Relaxed structures from a DFT study of these cases:
- the reaction Hf* + Cl* + H2(g) → HfH* + HCl(g) at a top Hf atom (originally bonded to 4 O and 3 Cl) on chlorinated monoclinic HfO2(-111), with 9.2 Cl per nm²
- the reaction HfH* + 3 Cl* → Hf vacancy + HfHCl3(g) at a top Hf atom (originally bonded to 4 O and 3 Cl) on chlorinated monoclinic HfO2(-111), with 9.2 Cl per nm²
- the reaction Hf* + 4 Cl* → Hf vacancy + HfCl4(g) at a top Hf atom (originally bonded to 4 O and 3 Cl) on chlorinated monoclinic HfO2(-111), with 9.2 Cl per nm²
- the reaction Hf* + 4 Cl* + H2(g) → Hf vacancy + HfHCl3(g) + HCl(g) at a top Hf atom (originally bonded to 4 O and 3 Cl) on chlorinated monoclinic HfO2(-111), with 9.2 Cl per nm²
- a top Hf atom (originally bonded to 4 O and 3 Cl) carrying 1 H (the surface has 1 Cl fewer) on chlorinated monoclinic HfO2(-111), with 9.2 Cl per nm²

They can include metastable forms and reference structures, such as a clean host or a free molecule. Learned potentials proposed many of the starting structures, and made any amorphous part.

A slab (Cl23HHf36O60), relaxed in r2SCAN+rVV10 with the first 42 atoms held:
120
Lattice="11.8704 0 0 -4.9449 11.0328 0 0 0 30" pbc="T T F"
Cl 4.511 2.11 6
Cl -1.092 5.788 6.001
Cl 5.171 9.465 6
Cl -0.351 2.509 6.469
Cl 5.913 6.187 6.468
Cl 0.31 9.863 6.469
Cl 7.944 3.608 6.684
Cl 2.34 7.286 6.684
Cl -3.265 10.963 6.684
Cl 7.888 0.628 6.99
Cl 2.283 4.305 6.99
Cl -3.322 7.982 6.99
O 10.39 0.469 8.192
Hf 9.594 2.335 8.177
O 4.785 4.146 8.191
Hf 3.989 6.012 8.177
O -0.821 7.824 8.192
Hf -1.616 9.69 8.177
Hf 3.752 2.41 8.281
Hf -1.853 6.087 8.281
Hf 4.413 9.765 8.281
O 4.139 0.48 8.472
O -1.466 4.158 8.473
O 4.799 7.835 8.473
Hf 6.124 0.074 8.667
Hf 0.519 3.752 8.666
Hf 6.784 7.429 8.666
O 1.78 2.051 8.759
O 8.045 5.729 8.76
O 2.44 9.406 8.759
Hf 0.452 0.42 8.874
Hf 6.717 4.098 8.874
Hf 1.112 7.775 8.874
O 5.896 2.092 9.122
O 0.29 5.77 9.121
O 6.556 9.447 9.121
O -0.585 2.196 9.509
O 5.681 5.873 9.509
O 0.076 9.551 9.509
O 8.383 2.891 9.671
O 2.777 6.569 9.671
O -2.828 10.246 9.671
O 3.751 2.927 10.39
O -1.848 6.591 10.402
O 4.421 10.27 10.361
O 6.604 0.196 10.734
O 7.294 7.529 10.745
O 1.017 3.873 10.761
O 0.231 0.289 10.989
O 6.502 3.965 10.983
O 0.888 7.642 10.98
Hf 6.131 9.36 11.247
Hf 5.419 2.042 11.283
Hf -0.174 5.722 11.291
O 4.185 0.412 11.49
O -1.403 4.077 11.48
O 4.87 7.767 11.464
Hf -0.267 2.313 11.633
Hf 6.004 5.972 11.631
Hf 0.372 9.664 11.619
Hf 8.535 3.464 11.672
Hf 2.929 7.163 11.66
Hf -2.697 10.816 11.699
O 9.673 1.675 11.84
O 4.062 5.381 11.81
O -1.54 9.043 11.818
Hf 8.384 0.073 11.911
Hf 2.824 3.763 11.988
Hf -2.788 7.427 12.017
O 1.76 1.832 12.312
O 8.067 5.454 12.309
O 2.405 9.182 12.271
O 7.222 1.916 12.51
O 1.655 5.617 12.53
O -3.972 9.257 12.505
O 5.124 10.214 12.801
O 4.511 2.886 12.879
O -1.096 6.552 12.888
O 6.131 6.421 13.615
O -0.174 2.83 13.69
O 0.523 10.222 13.651
O 8.885 3.476 13.785
O 3.289 7.342 13.763
O -2.42 10.902 13.791
O 7.993 0.001 14.06
O 2.378 3.709 14.159
O -3.276 7.332 14.159
O 0.209 0.098 14.442
Hf 1.566 1.683 14.417
Hf 7.828 5.327 14.413
H 6.275 8.715 14.359
Hf 2.179 9.048 14.408
O 0.884 7.413 14.516
Hf 7.736 1.987 14.58
O 6.495 3.722 14.577
Hf 2.181 5.735 14.598
Hf -3.637 9.357 14.684
O 4.162 5.351 14.829
O -1.581 8.949 14.817
Hf 5.194 10.606 14.758
Hf 4.514 3.404 14.988
Hf -1.108 7.041 14.99
O 3.496 1.633 15.077
O -2.093 5.264 15.061
Hf 4.973 7.249 15.101
Hf -0.747 10.762 15.126
O 9.663 1.488 15.168
Hf -1.359 3.38 15.21
O 4.015 9.083 15.324
Cl 6.015 1.388 16.256
Cl 0.406 5.127 16.261
Cl 0.374 2.147 16.648
Cl 6.714 6.196 16.564
Cl 0.929 9.463 16.61
Cl 3.049 6.904 16.822
Cl 6.468 9.464 16.778
Cl 8.528 3.37 16.857
Cl -2.548 10.627 16.866
Cl 3.928 3.658 17.31
Cl -1.852 7.292 17.287

A slab (Cl23HHf36O60), relaxed in r2SCAN+rVV10 with the first 42 atoms held:
120
Lattice="11.8704 0 0 -4.9449 11.0328 0 0 0 30" pbc="T T F"
Cl 4.511 2.11 6
Cl -1.092 5.788 6.001
Cl 5.171 9.465 6
Cl -0.351 2.509 6.469
Cl 5.913 6.187 6.468
Cl 0.31 9.863 6.469
Cl 7.944 3.608 6.684
Cl 2.34 7.286 6.684
Cl -3.265 10.963 6.684
Cl 7.888 0.628 6.99
Cl 2.283 4.305 6.99
Cl -3.322 7.982 6.99
O 10.39 0.469 8.192
Hf 9.594 2.335 8.177
O 4.785 4.146 8.191
Hf 3.989 6.012 8.177
O -0.821 7.824 8.192
Hf -1.616 9.69 8.177
Hf 3.752 2.41 8.281
Hf -1.853 6.087 8.281
Hf 4.413 9.765 8.281
O 4.139 0.48 8.472
O -1.466 4.158 8.473
O 4.799 7.835 8.473
Hf 6.124 0.074 8.667
Hf 0.519 3.752 8.666
Hf 6.784 7.429 8.666
O 1.78 2.051 8.759
O 8.045 5.729 8.76
O 2.44 9.406 8.759
Hf 0.452 0.42 8.874
Hf 6.717 4.098 8.874
Hf 1.112 7.775 8.874
O 5.896 2.092 9.122
O 0.29 5.77 9.121
O 6.556 9.447 9.121
O -0.585 2.196 9.509
O 5.681 5.873 9.509
O 0.076 9.551 9.509
O 8.383 2.891 9.671
O 2.777 6.569 9.671
O -2.828 10.246 9.671
O 3.759 2.925 10.394
O -1.844 6.591 10.388
O 4.419 10.279 10.38
O 6.618 0.197 10.747
O 7.288 7.534 10.746
O 1.02 3.87 10.754
O 0.229 0.294 10.987
O 6.498 3.964 10.986
O 0.889 7.646 10.982
Hf 5.434 2.037 11.288
Hf -0.164 5.713 11.285
Hf 6.103 9.374 11.269
O 4.854 7.762 11.441
O 4.187 0.414 11.457
O -1.407 4.08 11.466
Hf -0.27 2.315 11.632
Hf 5.998 5.98 11.622
Hf 0.376 9.674 11.622
Hf 8.534 3.469 11.674
Hf 2.923 7.159 11.661
Hf -2.689 10.837 11.672
O 4.063 5.373 11.821
O -1.542 9.051 11.819
O 9.675 1.679 11.857
Hf 8.415 0.06 11.966
Hf 2.827 3.748 11.988
Hf -2.779 7.418 11.985
O 1.751 1.835 12.308
O 8.048 5.469 12.305
O 2.397 9.187 12.291
O 7.227 1.919 12.524
O 1.645 5.597 12.524
O -3.971 9.269 12.492
O 4.5 2.845 12.897
O -1.095 6.54 12.874
O 5.138 10.17 12.862
O 6.135 6.507 13.603
O -0.169 2.859 13.679
O 3.258 7.312 13.743
O 0.512 10.266 13.658
O 8.863 3.528 13.775
O -2.389 10.938 13.759
O 7.987 0.014 14.122
O -3.249 7.348 14.125
O 2.382 3.697 14.166
Hf 1.547 1.685 14.426
Hf 7.818 5.36 14.413
Hf 2.181 9.052 14.41
O 0.205 0.086 14.477
O 0.878 7.424 14.499
Hf 7.726 2.023 14.582
O 6.472 3.769 14.584
Hf 2.164 5.727 14.586
Hf -3.564 9.372 14.566
O 4.152 5.336 14.822
O -1.542 8.963 14.793
H 6.388 8.784 14.901
Hf 5.193 10.663 14.927
Hf 4.494 3.39 15.005
Hf -1.101 7.049 14.981
O 9.658 1.571 15.104
O -2.112 5.295 15.069
Hf 4.938 7.221 15.084
Hf -0.743 10.771 15.146
O 3.447 1.624 15.181
Hf -1.359 3.419 15.196
O 4.037 9.03 15.246
Cl 6.006 1.411 16.255
Cl 0.393 5.165 16.255
Cl 0.398 2.22 16.627
Cl 6.744 6.371 16.575
Cl 0.918 9.483 16.619
Cl 8.507 3.407 16.841
Cl 3.016 6.914 16.802
Cl -2.781 10.498 16.776
Cl 3.98 3.712 17.333
Cl -1.798 7.313 17.286
Cl 5.646 10.393 17.28

A slab (Cl23HHf36O60), relaxed in r2SCAN+rVV10 with the first 42 atoms held:
120
Lattice="11.8704 0 0 -4.9449 11.0328 0 0 0 30" pbc="T T F"
Cl 4.511 2.11 6
Cl -1.092 5.788 6.001
Cl 5.171 9.465 6
Cl -0.351 2.509 6.469
Cl 5.913 6.187 6.468
Cl 0.31 9.863 6.469
Cl 7.944 3.608 6.684
Cl 2.34 7.286 6.684
Cl -3.265 10.963 6.684
Cl 7.888 0.628 6.99
Cl 2.283 4.305 6.99
Cl -3.322 7.982 6.99
O 10.39 0.469 8.192
Hf 9.594 2.335 8.177
O 4.785 4.146 8.191
Hf 3.989 6.012 8.177
O -0.821 7.824 8.192
Hf -1.616 9.69 8.177
Hf 3.752 2.41 8.281
Hf -1.853 6.087 8.281
Hf 4.413 9.765 8.281
O 4.139 0.48 8.472
O -1.466 4.158 8.473
O 4.799 7.835 8.473
Hf 6.124 0.074 8.667
Hf 0.519 3.752 8.666
Hf 6.784 7.429 8.666
O 1.78 2.051 8.759
O 8.045 5.729 8.76
O 2.44 9.406 8.759
Hf 0.452 0.42 8.874
Hf 6.717 4.098 8.874
Hf 1.112 7.775 8.874
O 5.896 2.092 9.122
O 0.29 5.77 9.121
O 6.556 9.447 9.121
O -0.585 2.196 9.509
O 5.681 5.873 9.509
O 0.076 9.551 9.509
O 8.383 2.891 9.671
O 2.777 6.569 9.671
O -2.828 10.246 9.671
O 3.763 2.934 10.386
O -1.879 6.591 10.401
O 4.443 10.286 10.385
O 6.625 0.201 10.739
O 1.009 3.849 10.741
O 7.281 7.537 10.747
O 0.252 0.3 11.003
O 6.5 3.975 10.971
O 0.875 7.642 10.997
Hf 5.448 2.019 11.265
Hf -0.191 5.703 11.282
Hf 6.122 9.373 11.264
O 4.86 7.763 11.437
O 4.196 0.405 11.458
O -1.423 4.084 11.483
Hf -0.26 2.318 11.637
Hf 5.966 5.973 11.55
Hf 0.385 9.658 11.624
Hf 8.52 3.479 11.709
Hf 2.911 7.177 11.697
Hf -2.675 10.828 11.692
O 9.677 1.695 11.849
O 4.062 5.373 11.82
O -1.555 9.044 11.825
Hf 8.408 0.083 11.95
Hf 2.836 3.752 11.991
Hf -2.783 7.421 12.02
O 2.44 9.212 12.244
O 1.791 1.852 12.353
O 7.902 5.53 12.406
O 7.251 1.943 12.498
O 1.585 5.552 12.469
O -3.976 9.266 12.536
O 4.511 2.821 12.85
O -1.151 6.509 12.9
O 5.176 10.171 12.874
O 0.496 10.114 13.621
O -0.141 2.79 13.658
O 3.037 7.266 13.718
O 8.889 3.602 13.806
O -2.347 10.945 13.788
Cl 5.654 6.607 14.068
O 3.094 11.019 14.083
O 2.682 3.872 14.231
O -3.274 7.345 14.192
Hf 2.206 9.026 14.388
Hf 1.504 1.675 14.451
Hf 7.825 5.349 14.534
Hf 1.857 5.763 14.536
O 0.233 0.098 14.571
Hf 7.655 1.998 14.636
O 6.491 3.824 14.569
Hf -3.474 9.37 14.64
O 0.816 7.557 14.735
Hf 5.171 10.685 14.839
O 5.752 1.389 15.038
Hf 4.601 3.098 14.953
O 0.07 5.096 15.026
O -1.503 8.943 14.952
O 9.721 1.563 15.056
Hf -1.118 6.944 15.075
Hf -0.649 10.843 15.142
Hf -1.334 3.536 15.164
O 3.293 1.607 15.403
H 6.481 8.903 15.368
O -2.33 5.301 15.504
O 3.994 9.049 15.479
Cl 3.134 6.385 16.64
Cl 1.159 9.916 16.636
Cl 0.456 2.544 16.652
Hf 5.129 8.055 16.782
Cl 8.306 3.054 16.867
Cl 7.051 6.493 16.895
Cl -2.823 10.403 16.871
Cl 4.74 3.71 17.24
Cl -0.926 7.135 17.449
Cl 5.631 10.445 17.394
Cl 4.664 7.854 19.047

A slab (Cl23HHf36O60), relaxed in r2SCAN+rVV10 with the first 42 atoms held:
120
Lattice="11.8704 0 0 -4.9449 11.0328 0 0 0 30" pbc="T T F"
Cl 4.511 2.11 6
Cl -1.092 5.788 6.001
Cl 5.171 9.465 6
Cl -0.351 2.509 6.469
Cl 5.913 6.187 6.468
Cl 0.31 9.863 6.469
Cl 7.944 3.608 6.684
Cl 2.34 7.286 6.684
Cl -3.265 10.963 6.684
Cl 7.888 0.628 6.99
Cl 2.283 4.305 6.99
Cl -3.322 7.982 6.99
O 10.39 0.469 8.192
Hf 9.594 2.335 8.177
O 4.785 4.146 8.191
Hf 3.989 6.012 8.177
O -0.821 7.824 8.192
Hf -1.616 9.69 8.177
Hf 3.752 2.41 8.281
Hf -1.853 6.087 8.281
Hf 4.413 9.765 8.281
O 4.139 0.48 8.472
O -1.466 4.158 8.473
O 4.799 7.835 8.473
Hf 6.124 0.074 8.667
Hf 0.519 3.752 8.666
Hf 6.784 7.429 8.666
O 1.78 2.051 8.759
O 8.045 5.729 8.76
O 2.44 9.406 8.759
Hf 0.452 0.42 8.874
Hf 6.717 4.098 8.874
Hf 1.112 7.775 8.874
O 5.896 2.092 9.122
O 0.29 5.77 9.121
O 6.556 9.447 9.121
O -0.585 2.196 9.509
O 5.681 5.873 9.509
O 0.076 9.551 9.509
O 8.383 2.891 9.671
O 2.777 6.569 9.671
O -2.828 10.246 9.671
O 3.774 2.93 10.357
O -1.878 6.59 10.423
O 4.45 10.287 10.383
O 6.627 0.201 10.733
O 0.992 3.861 10.725
O 7.285 7.546 10.757
O 0.231 0.268 10.997
O 6.496 3.985 10.965
O 0.878 7.645 10.999
Hf 5.462 2.01 11.232
Hf -0.19 5.704 11.27
Hf 6.112 9.371 11.277
O 4.838 7.762 11.394
O 4.21 0.403 11.471
O -1.413 4.087 11.519
Hf -0.269 2.286 11.627
Hf 5.964 5.976 11.564
Hf 8.515 3.493 11.716
Hf 2.908 7.192 11.721
Hf 0.399 9.655 11.651
Hf -2.671 10.81 11.693
O -1.541 9.028 11.826
Hf 8.393 0.094 11.938
O 9.666 1.702 11.863
Hf 2.779 3.762 11.911
O 4.057 5.369 11.865
Hf -2.802 7.432 12.034
O 1.8 1.817 12.252
O 2.462 9.206 12.264
O 7.934 5.522 12.39
O 7.228 1.988 12.472
O 1.561 5.565 12.47
O -3.951 9.251 12.572
O 4.497 2.843 12.804
O -1.112 6.537 12.94
O 5.161 10.176 12.881
O -0.141 2.695 13.63
O 0.512 10.086 13.641
O 2.997 7.232 13.768
O -2.291 10.961 13.795
O 8.879 3.601 13.871
O 8.016 0.085 14.01
O 2.524 3.74 14.026
Cl 5.797 6.814 13.966
O -3.192 7.321 14.233
Hf 1.538 1.661 14.395
O 0.257 0.082 14.525
O 6.438 3.894 14.543
Hf 1.888 5.695 14.54
Hf 2.242 9.037 14.479
Hf 7.631 2.009 14.647
Hf 7.798 5.377 14.55
Hf 4.529 3.18 14.749
Hf -3.422 9.386 14.705
Hf 5.112 10.657 14.838
O 5.709 1.468 14.966
O 0.048 5.083 15.02
Hf -1.087 6.933 14.996
O 0.891 7.472 15.046
O -1.432 8.929 14.961
Hf -1.274 3.456 15.165
Hf -0.617 10.908 15.15
O 9.651 1.56 15.28
O 3.336 1.717 15.399
O 3.867 9.274 15.501
O 9.525 5.213 15.658
Cl 3.694 5.152 16.252
Cl 6.563 9.031 16.291
Cl 0.641 2.486 16.569
Cl 1.111 10.01 16.693
Cl 7.063 5.975 16.881
Cl -2.538 10.558 16.885
Cl 7.617 2.759 17.085
H 10.169 3.423 17.059
Cl -1.703 7.281 17.506
Hf 9.301 4.914 17.848
Cl -0.544 4.676 19.016
Cl 8.021 4.741 19.796

A slab (Cl23HHf36O60), relaxed in r2SCAN+rVV10 with the first 42 atoms held:
120
Lattice="11.8704 0 0 -4.9449 11.0328 0 0 0 30" pbc="T T F"
Cl 4.511 2.11 6
Cl -1.092 5.788 6.001
Cl 5.171 9.465 6
Cl -0.351 2.509 6.469
Cl 5.913 6.187 6.468
Cl 0.31 9.863 6.469
Cl 7.944 3.608 6.684
Cl 2.34 7.286 6.684
Cl -3.265 10.963 6.684
Cl 7.888 0.628 6.99
Cl 2.283 4.305 6.99
Cl -3.322 7.982 6.99
O 10.39 0.469 8.192
Hf 9.594 2.335 8.177
O 4.785 4.146 8.191
Hf 3.989 6.012 8.177
O -0.821 7.824 8.192
Hf -1.616 9.69 8.177
Hf 3.752 2.41 8.281
Hf -1.853 6.087 8.281
Hf 4.413 9.765 8.281
O 4.139 0.48 8.472
O -1.466 4.158 8.473
O 4.799 7.835 8.473
Hf 6.124 0.074 8.667
Hf 0.519 3.752 8.666
Hf 6.784 7.429 8.666
O 1.78 2.051 8.759
O 8.045 5.729 8.76
O 2.44 9.406 8.759
Hf 0.452 0.42 8.874
Hf 6.717 4.098 8.874
Hf 1.112 7.775 8.874
O 5.896 2.092 9.122
O 0.29 5.77 9.121
O 6.556 9.447 9.121
O -0.585 2.196 9.509
O 5.681 5.873 9.509
O 0.076 9.551 9.509
O 8.383 2.891 9.671
O 2.777 6.569 9.671
O -2.828 10.246 9.671
O 3.765 2.918 10.352
O -1.877 6.582 10.421
O 4.452 10.288 10.389
O 6.624 0.193 10.733
O 0.987 3.858 10.727
O 7.289 7.54 10.763
O 0.235 0.276 10.996
O 6.495 3.984 10.958
O 0.88 7.645 11
Hf 5.467 2.007 11.232
Hf -0.197 5.706 11.276
Hf 6.112 9.379 11.285
O 4.854 7.762 11.414
O 4.21 0.408 11.492
O -1.41 4.083 11.539
Hf -0.271 2.293 11.635
Hf 5.967 5.971 11.56
Hf 0.404 9.651 11.646
Hf 8.514 3.471 11.712
Hf 2.915 7.193 11.714
Hf -2.674 10.812 11.692
O 4.055 5.374 11.83
O -1.547 9.034 11.811
Hf 8.392 0.1 11.945
O 9.674 1.697 11.857
Hf 2.784 3.77 11.901
Hf -2.798 7.444 12.028
O 1.778 1.823 12.277
O 2.483 9.207 12.256
O 7.236 1.985 12.449
O 7.939 5.487 12.39
O 1.572 5.567 12.455
O -3.954 9.265 12.575
O 4.509 2.9 12.779
O -1.12 6.543 12.939
O 5.176 10.192 12.896
O 0.524 10.037 13.624
O -0.193 2.675 13.679
O 3.038 7.218 13.755
O -2.306 10.962 13.8
O 8.892 3.577 13.917
O 8.041 0.094 14.02
O 2.523 3.724 14.019
Cl 5.779 6.719 13.995
O -3.227 7.311 14.175
Hf 1.543 1.657 14.403
Hf 7.829 5.347 14.507
Hf 1.887 5.691 14.519
Hf 2.26 9.024 14.452
O 0.264 0.075 14.59
O 6.46 3.867 14.613
O 5.645 1.41 14.724
Hf 7.603 1.989 14.713
Hf 4.531 3.151 14.733
Hf -3.424 9.36 14.722
O 0.905 7.472 14.94
O -1.425 8.928 14.915
Hf 5.107 10.668 14.861
O 0.048 5.05 14.956
Hf -1.086 6.951 15.005
Hf -0.617 10.892 15.117
Hf -1.257 3.446 15.227
O 9.653 1.577 15.38
O 3.328 1.71 15.433
O 3.876 9.273 15.504
O -2.331 5.25 15.661
Cl 3.665 5.124 16.263
Cl 6.557 8.953 16.279
H -2.497 7.428 16.529
Cl 0.665 2.507 16.602
Cl 1.102 9.99 16.653
Cl -2.512 10.491 16.907
Cl 7 5.798 16.973
Cl 7.205 2.255 17.081
Cl -0.234 6.711 17.62
Hf -2.541 5.967 17.75
Cl 10.008 3.667 18.028
Cl 8.745 6.845 19.811
